Relaxed structures from a DFT study of these cases:
- (cyclopentadienyl)tris(dimethylamido)hafnium adsorbed on a full inhibitor layer of diethyl sulfide (bound by Et2S → C4H9S* + ½ H2; 2.7 per nm²) on bare Cu(111)
- the reaction HfCp(NMe2)3 → C11H22HfN3* + H* (by C-H scission; HfCp(NMe2)3 = (cyclopentadienyl)tris(dimethylamido)hafnium) at a full inhibitor layer of diethyl sulfide (bound by Et2S → C4H9S* + ½ H2; 2.7 per nm²) on bare Cu(111)
- the reaction [C4H9S]* + HfCp(NMe2)3 → NMe2* + [C4H9S]Hf(C5H5)(NMe2)2* (HfCp(NMe2)3 = (cyclopentadienyl)tris(dimethylamido)hafnium) at a full inhibitor layer of diethyl sulfide (bound by Et2S → C4H9S* + ½ H2; 2.7 per nm²) on bare Cu(111)
- the reaction HfCp(NMe2)3 → Hf(C5H5)(NMe2)2* + NMe2* (HfCp(NMe2)3 = (cyclopentadienyl)tris(dimethylamido)hafnium) at a full inhibitor layer of diethyl sulfide (bound by Et2S → C4H9S* + ½ H2; 2.7 per nm²) on bare Cu(111)
- (cyclopentadienyl)tris(dimethylamido)hafnium adsorbed on a full inhibitor layer of diethyl sulfide (bound by Et2S → C4H9S* + ½ H2; 2.7 per nm²), less one molecule per cell, on bare Cu(111)
- the reaction HfCp(NMe2)3 → C11H22HfN3* + H* (by C-H scission; HfCp(NMe2)3 = (cyclopentadienyl)tris(dimethylamido)hafnium) at a full inhibitor layer of diethyl sulfide (bound by Et2S → C4H9S* + ½ H2; 2.7 per nm²), less one molecule per cell, on bare Cu(111)
- the reaction HfCp(NMe2)3 → Hf(C5H5)(NMe2)2* + NMe2* (HfCp(NMe2)3 = (cyclopentadienyl)tris(dimethylamido)hafnium) at a full inhibitor layer of diethyl sulfide (bound by Et2S → C4H9S* + ½ H2; 2.7 per nm²), less one molecule per cell, on bare Cu(111)
- the reaction [C4H9S]* + HfCp(NMe2)3 → NMe2* + [C4H9S]Hf(C5H5)(NMe2)2* (HfCp(NMe2)3 = (cyclopentadienyl)tris(dimethylamido)hafnium) at a full inhibitor layer of diethyl sulfide (bound by Et2S → C4H9S* + ½ H2; 2.7 per nm²), less one molecule per cell, on bare Cu(111)

They can include metastable forms and reference structures, such as a clean host or a free molecule. Learned potentials proposed many of the starting structures, and made any amorphous part.

A slab (C23Cu108H50HfN3S3), relaxed in r2SCAN+rVV10 with the first 54 atoms held:
188
Lattice="13.0813 0 0 -6.5407 11.3288 0 0 0 27.5" pbc="T T F"
Cu 2.907 0 6
Cu 7.267 0 6
Cu 11.628 0 6
Cu 0.727 1.259 6
Cu 5.087 1.259 6
Cu 9.448 1.259 6
Cu -1.454 2.518 6
Cu 2.907 2.518 6
Cu 7.267 2.518 6
Cu 0.727 3.776 6
Cu 5.087 3.776 6
Cu 9.448 3.776 6
Cu -1.454 5.035 6
Cu 2.907 5.035 6
Cu 7.267 5.035 6
Cu -3.634 6.294 6
Cu 0.727 6.294 6
Cu 5.087 6.294 6
Cu -1.454 7.553 6
Cu 2.907 7.553 6
Cu 7.267 7.553 6
Cu -3.634 8.811 6
Cu 0.727 8.811 6
Cu 5.087 8.811 6
Cu -5.814 10.07 6
Cu -1.453 10.07 6
Cu 2.907 10.07 6
Cu 1.454 0 8.055
Cu 5.814 0 8.055
Cu 10.174 0 8.055
Cu -0.727 1.259 8.055
Cu 3.634 1.259 8.055
Cu 7.994 1.259 8.055
Cu 1.454 2.518 8.055
Cu 5.814 2.518 8.055
Cu 10.174 2.518 8.055
Cu -0.727 3.776 8.055
Cu 3.634 3.776 8.055
Cu 7.994 3.776 8.055
Cu -2.907 5.035 8.055
Cu 1.454 5.035 8.055
Cu 5.814 5.035 8.055
Cu -0.727 6.294 8.055
Cu 3.634 6.294 8.055
Cu 7.994 6.294 8.055
Cu -2.907 7.553 8.055
Cu 1.454 7.553 8.055
Cu 5.814 7.553 8.055
Cu -5.087 8.811 8.055
Cu -0.727 8.811 8.055
Cu 3.634 8.811 8.055
Cu -2.907 10.07 8.055
Cu 1.454 10.07 8.055
Cu 5.814 10.07 8.055
Cu 2.192 1.229 10.111
Cu 10.907 1.248 10.073
Cu 6.533 1.268 10.091
Cu 0.003 2.508 10.083
Cu 4.342 2.502 10.077
Cu 8.704 2.518 10.129
Cu 2.167 3.765 10.085
Cu 6.528 3.763 10.101
Cu 10.882 3.756 10.105
Cu -0.005 5.026 10.08
Cu 4.341 5.029 10.072
Cu 8.714 4.99 10.125
Cu -2.191 6.268 10.071
Cu 2.174 6.283 10.084
Cu 6.531 6.272 10.081
Cu -4.359 7.554 10.092
Cu 0.003 7.557 10.112
Cu 4.353 7.573 10.113
Cu -2.196 8.814 10.142
Cu 2.14 8.803 10.13
Cu 6.52 8.81 10.136
Cu 4.368 10.036 10.112
Cu -0.019 10.053 10.111
Cu -2.19 11.289 10.145
Cu 2.186 11.318 10.065
Cu 6.554 11.299 10.11
Cu -4.36 10.063 10.163
Cu 7.308 0.058 12.039
Cu 9.488 1.222 12.084
Cu 0.711 1.262 12.111
Cu 5.078 1.29 12.088
Cu -1.411 2.486 12.121
Cu 2.887 2.556 12.121
Cu 0.726 3.767 12.135
Cu 5.015 3.785 12.096
Cu -1.418 5.009 12.113
Cu 2.876 5.036 12.142
Cu 7.239 5.038 12.144
Cu 9.448 6.242 12.103
Cu 0.727 6.263 12.128
Cu 5.036 6.261 12.073
Cu -1.477 7.456 12.064
Cu 2.854 7.53 12.118
Cu 7.252 7.493 12.063
Cu 2.892 10.068 12.092
Cu 5.09 11.321 12.107
Cu 7.211 2.52 12.194
Cu -3.637 8.73 12.204
Cu -1.422 10.074 12.238
Cu 7.226 10.056 12.195
Cu 2.937 0.085 12.26
Cu 9.547 3.729 12.25
Cu 0.722 8.806 12.292
Cu 5.037 8.779 12.329
N -0.374 9.491 13.869
C 9.351 3.267 14.215
S 7.593 3.586 14.214
H -1.437 7.678 14.193
S -4.474 9.64 14.159
H 0.708 11.297 14.171
C 5.15 8.595 14.34
C -3.668 11.224 14.275
H 9.47 2.19 14.393
H 6.552 6.98 14.376
H 3.942 11.234 14.362
H 4.908 6.437 14.586
H 1.092 1.05 14.713
H 5.15 1.914 14.702
C -0.961 8.497 14.749
H 5.851 9.356 14.69
C 0.205 10.5 14.739
H -2.656 11.059 14.659
C 5.602 7.241 14.851
H 2.599 1.891 15.034
H 10.095 5.143 15
C 2.109 0.916 15.098
H -1.863 3.799 15.115
H 2.738 5.906 15.061
H 8.492 6.862 15.067
C 10.163 4.075 15.211
S 3.572 9.074 15.175
H 4.858 3.531 15.319
H -0.195 8.056 15.407
H -1.734 8.952 15.393
H 0.95 10.047 15.414
C 3.805 10.868 15.393
H -0.565 10.98 15.37
C 5.362 2.586 15.54
C 6.855 2.773 15.711
H 2.841 11.247 15.735
H 7.375 1.816 15.815
H 5.766 7.217 15.94
H -3.104 7.339 15.867
C -4.188 7.429 15.91
C -4.622 8.88 15.869
H 5.915 10.996 15.87
C 2.638 5.907 16.141
H 2.039 0.643 16.163
H 7.419 9 16.178
H 11.506 1.07 16.325
H 9.858 3.904 16.254
C 4.953 11.306 16.28
H 4.915 2.164 16.444
H 0.473 6.297 16.398
H -3.999 9.518 16.501
H 7.097 3.403 16.571
C 1.434 6.104 16.85
H 8.544 6.946 16.829
H 4.701 5.473 16.867
C 3.665 5.671 17.093
H 4.864 10.91 17.295
H 1.088 11.09 17.444
Hf 2.979 8.024 17.491
H -0.687 9.458 17.574
H 5.873 7.609 17.848
N 1.333 9.061 18.001
H 2.712 10.677 18.02
H -0.34 7.794 18.054
C 1.715 6.015 18.235
C -0.075 8.833 18.237
C 1.644 10.478 18.166
C 3.096 5.731 18.386
H 6.423 9.03 18.731
C 5.716 8.189 18.762
N 4.344 8.653 18.859
H 1.005 6.131 19.041
H 1.383 10.826 19.176
H 3.621 5.601 19.321
H -0.344 9.087 19.272
H 5.99 7.552 19.615
C 4.133 9.357 20.107
H 3.088 9.641 20.224
H 4.747 10.268 20.161
H 4.41 8.729 20.967

A slab (C23Cu108H50HfN3S3), relaxed in r2SCAN+rVV10 with the first 54 atoms held:
188
Lattice="13.0813 0 0 -6.5407 11.3288 0 0 0 27.5" pbc="T T F"
Cu 2.907 0 6
Cu 7.267 0 6
Cu 11.628 0 6
Cu 0.727 1.259 6
Cu 5.087 1.259 6
Cu 9.448 1.259 6
Cu -1.454 2.518 6
Cu 2.907 2.518 6
Cu 7.267 2.518 6
Cu 0.727 3.776 6
Cu 5.087 3.776 6
Cu 9.448 3.776 6
Cu -1.454 5.035 6
Cu 2.907 5.035 6
Cu 7.267 5.035 6
Cu -3.634 6.294 6
Cu 0.727 6.294 6
Cu 5.087 6.294 6
Cu -1.454 7.553 6
Cu 2.907 7.553 6
Cu 7.267 7.553 6
Cu -3.634 8.811 6
Cu 0.727 8.811 6
Cu 5.087 8.811 6
Cu -5.814 10.07 6
Cu -1.453 10.07 6
Cu 2.907 10.07 6
Cu 1.454 0 8.055
Cu 5.814 0 8.055
Cu 10.174 0 8.055
Cu -0.727 1.259 8.055
Cu 3.634 1.259 8.055
Cu 7.994 1.259 8.055
Cu 1.454 2.518 8.055
Cu 5.814 2.518 8.055
Cu 10.174 2.518 8.055
Cu -0.727 3.776 8.055
Cu 3.634 3.776 8.055
Cu 7.994 3.776 8.055
Cu -2.907 5.035 8.055
Cu 1.454 5.035 8.055
Cu 5.814 5.035 8.055
Cu -0.727 6.294 8.055
Cu 3.634 6.294 8.055
Cu 7.994 6.294 8.055
Cu -2.907 7.553 8.055
Cu 1.454 7.553 8.055
Cu 5.814 7.553 8.055
Cu -5.087 8.811 8.055
Cu -0.727 8.811 8.055
Cu 3.634 8.811 8.055
Cu -2.907 10.07 8.055
Cu 1.454 10.07 8.055
Cu 5.814 10.07 8.055
Cu 2.192 1.231 10.11
Cu 10.907 1.248 10.073
Cu 6.533 1.269 10.091
Cu 0.003 2.509 10.083
Cu 4.342 2.503 10.076
Cu 8.704 2.518 10.129
Cu 2.166 3.766 10.085
Cu 6.528 3.764 10.101
Cu 10.882 3.756 10.105
Cu -0.005 5.027 10.08
Cu 4.341 5.031 10.072
Cu 8.714 4.99 10.125
Cu -2.191 6.269 10.07
Cu 2.173 6.284 10.085
Cu 6.531 6.272 10.082
Cu -4.359 7.554 10.092
Cu 0.002 7.558 10.112
Cu 4.352 7.573 10.114
Cu -2.197 8.814 10.14
Cu 2.14 8.804 10.131
Cu 6.52 8.811 10.137
Cu 4.368 10.036 10.114
Cu -0.019 10.054 10.11
Cu -2.19 11.29 10.143
Cu 2.187 11.318 10.065
Cu 6.554 11.3 10.111
Cu -4.36 10.064 10.163
Cu 7.309 0.058 12.038
Cu 9.488 1.221 12.084
Cu 0.711 1.263 12.111
Cu 5.078 1.292 12.086
Cu -1.41 2.486 12.121
Cu 2.886 2.558 12.12
Cu 0.726 3.768 12.135
Cu 5.014 3.786 12.096
Cu -1.418 5.01 12.113
Cu 2.875 5.037 12.142
Cu 7.238 5.038 12.146
Cu 9.447 6.243 12.103
Cu 0.725 6.266 12.128
Cu 5.035 6.263 12.074
Cu -1.478 7.457 12.064
Cu 2.852 7.531 12.119
Cu 7.251 7.494 12.064
Cu 2.892 10.067 12.096
Cu 5.09 11.32 12.107
Cu 7.212 2.521 12.194
Cu 9.549 3.728 12.249
Cu -3.638 8.731 12.204
Cu -1.427 10.075 12.232
Cu 7.228 10.056 12.197
Cu 2.937 0.088 12.258
Cu 0.719 8.81 12.293
Cu 5.039 8.777 12.334
N -0.387 9.501 13.864
C 9.354 3.269 14.214
S 7.597 3.593 14.21
H -1.43 7.679 14.199
S -4.467 9.648 14.158
H 0.688 11.314 14.16
C 5.163 8.591 14.346
C -3.661 11.231 14.275
H 9.471 2.192 14.394
H 6.552 6.963 14.388
H 3.997 11.236 14.363
H 4.903 6.437 14.599
H 1.098 1.058 14.711
H 5.145 1.941 14.706
H 5.871 9.348 14.691
C 0.198 10.51 14.73
H -2.65 11.067 14.66
C -0.965 8.508 14.751
C 5.604 7.235 14.863
H 2.606 1.902 15.026
H 10.102 5.144 14.995
H 8.506 6.87 15.045
C 2.116 0.926 15.094
H -1.859 3.797 15.114
H 2.717 5.934 15.063
C 10.168 4.077 15.209
S 3.593 9.087 15.185
H 4.864 3.56 15.322
H -0.195 8.081 15.413
H -1.744 8.958 15.39
H 0.956 10.059 15.392
C 3.844 10.879 15.396
H -0.566 10.984 15.374
C 5.363 2.612 15.543
C 6.857 2.789 15.711
H 2.879 11.271 15.72
H 7.37 1.829 15.818
H -3.095 7.338 15.86
C -4.18 7.428 15.896
C -4.613 8.88 15.865
H 5.949 10.984 15.898
H 5.767 7.215 15.951
C 2.619 5.93 16.143
H 2.049 0.658 16.16
H 7.428 8.998 16.176
H 11.552 1.075 16.327
H 9.862 3.909 16.253
C 4.986 11.31 16.293
H 4.913 2.193 16.448
H 0.457 6.332 16.405
H -3.99 9.515 16.5
H 7.105 3.42 16.569
H 8.545 6.936 16.808
H 4.682 5.485 16.862
C 1.418 6.132 16.854
C 3.647 5.686 17.091
H 4.881 10.926 17.311
H 1.109 11.108 17.41
Hf 2.972 8.043 17.499
H -0.688 9.488 17.567
H 5.856 7.526 17.908
N 1.329 9.085 17.998
H 2.729 10.68 17.981
H -0.353 7.832 18.08
C 1.658 10.499 18.139
C 1.701 6.04 18.238
C -0.08 8.872 18.241
C 3.082 5.748 18.385
C 5.697 8.123 18.81
H 6.435 8.937 18.789
N 4.344 8.645 18.871
H 0.994 6.158 19.045
H 1.411 10.867 19.145
H 3.608 5.613 19.318
H -0.344 9.149 19.272
H 5.926 7.488 19.679
C 4.146 9.398 20.092
H 4.782 10.295 20.118
H 3.109 9.71 20.197
H 4.404 8.793 20.974
